Relaxed structures: Imm2 Cu2SnTe3(101) on P-3m1 Ge2Sb2Te5(0001)

1 cell of Cu2SnTe3(101) on 3 of Ge2Sb2Te5(0001), with [10-1] along [1-100]; the film is strained by −1.2% and −1.5% in the plane and +1.1% along its normal. The learned potential PET-MAD placed the film on the substrate, for up to three pairs of terminations. DFT then relaxed up to 6 Å on each side of the interface, with the rest of the substrate held and the rest of the film rigid, and the same atoms of each slab alone.

The interface (8 Cu, 12 Ge, 12 Sb, 4 Sn and 42 Te atoms), relaxed in r2SCAN+rVV10:
78
Lattice="0 7.3495 0 -6.3649 -3.6748 0 0 0 60.48" pbc="T T F"
Te -4.24 -2.448 7.409
Te -6.362 1.227 7.409
Te -2.118 1.227 7.409
Sb -6.359 -3.671 9.114
Sb -4.238 0.004 9.114
Sb -2.116 3.679 9.114
Te -6.363 -1.223 11.13
Te -2.12 -1.223 11.13
Te -4.241 2.452 11.13
Ge -4.243 -2.45 12.79
Ge -2.122 1.225 12.79
Ge 0 4.9 12.79
Te -4.243 0 14.509
Te 0 0 14.509
Te -2.122 3.675 14.509
Ge -2.122 -1.225 16.228
Ge -4.243 2.45 16.228
Ge 0 2.45 16.228
Te -4.243 -2.45 17.887
Te -2.122 1.225 17.887
Te 0 4.9 17.887
Sb -4.243 0 19.916
Sb 0 0 19.916
Sb -2.122 3.675 19.916
Te -2.122 -1.225 21.619
Te -4.243 2.45 21.619
Te 0 2.45 21.619
Te -4.243 -2.45 24.729
Te -2.122 1.225 24.729
Te 0 4.9 24.729
Sb -4.243 0 26.432
Sb 0 0 26.432
Sb -2.122 3.675 26.432
Te -2.122 -1.225 28.461
Te -4.243 2.45 28.461
Te 0 2.45 28.461
Ge -4.243 -2.45 30.12
Ge -2.122 1.225 30.12
Ge 0 4.9 30.12
Te -4.243 0 31.839
Te 0 0 31.839
Te -2.122 3.675 31.839
Ge -2.122 -1.225 33.558
Ge -4.243 2.45 33.558
Ge 0 2.45 33.558
Te -4.245 -2.448 35.193
Te -2.124 1.226 35.228
Te -0.002 4.9 35.228
Sb -6.355 -3.664 37.231
Sb -4.244 -0.044 37.222
Sb -2.136 3.684 37.227
Te -4.247 2.401 38.951
Te -0.051 2.469 38.958
Te -2.08 6.145 38.959
Sn -4.241 4.831 41.004
Cu -2.069 1.321 41.844
Cu -0.036 5.003 41.881
Te -4.233 0.148 42.235
Te -0.044 0.052 42.489
Te -2.06 3.716 42.473
Cu -0.029 0.11 45.026
Cu -2.06 3.776 45.008
Sn -4.226 -0.032 45.052
Te -4.227 2.708 45.813
Te -0.158 2.442 46.031
Te -1.933 6.102 46.021
Cu -2.053 -1.053 48.559
Cu -0.031 2.622 48.576
Sn -4.227 2.487 48.663
Te -4.225 -2.145 49.388
Te -1.934 1.264 49.574
Te -0.154 4.944 49.574
Cu -6.351 1.36 52.138
Cu -2.112 1.36 52.136
Sn -4.229 -2.309 52.294
Te -0.139 0.051 53.097
Te -4.23 0.319 53.11
Te -1.954 3.723 53.101

The strained slab of Imm2 Cu2SnTe3(101) alone (8 Cu, 4 Sn and 12 Te atoms), relaxed in r2SCAN+rVV10:
24
Lattice="0 7.3495 0 -6.3649 -3.6748 0 0 0 25.6" pbc="T T F"
Sn -4.243 4.871 6.654
Cu -2.086 1.349 7.946
Te -4.238 0.121 8.014
Cu -0.023 5.032 7.952
Te -6.338 -3.551 8.277
Te -2.129 3.792 8.258
Sn -4.225 -0.04 10.849
Cu -0.021 0.119 10.828
Cu -2.064 3.786 10.807
Te -4.225 2.708 11.616
Te -0.157 2.453 11.838
Te -1.931 6.114 11.829
Cu -2.052 -1.041 14.366
Cu -0.03 2.633 14.384
Sn -4.225 2.498 14.471
Te -4.224 -2.133 15.196
Te -1.933 1.276 15.382
Te -0.153 4.955 15.382
Cu -6.349 1.372 17.945
Cu -2.11 1.372 17.944
Sn -4.227 -2.297 18.102
Te -0.138 0.063 18.905
Te -4.229 0.331 18.917
Te -1.953 3.735 18.909
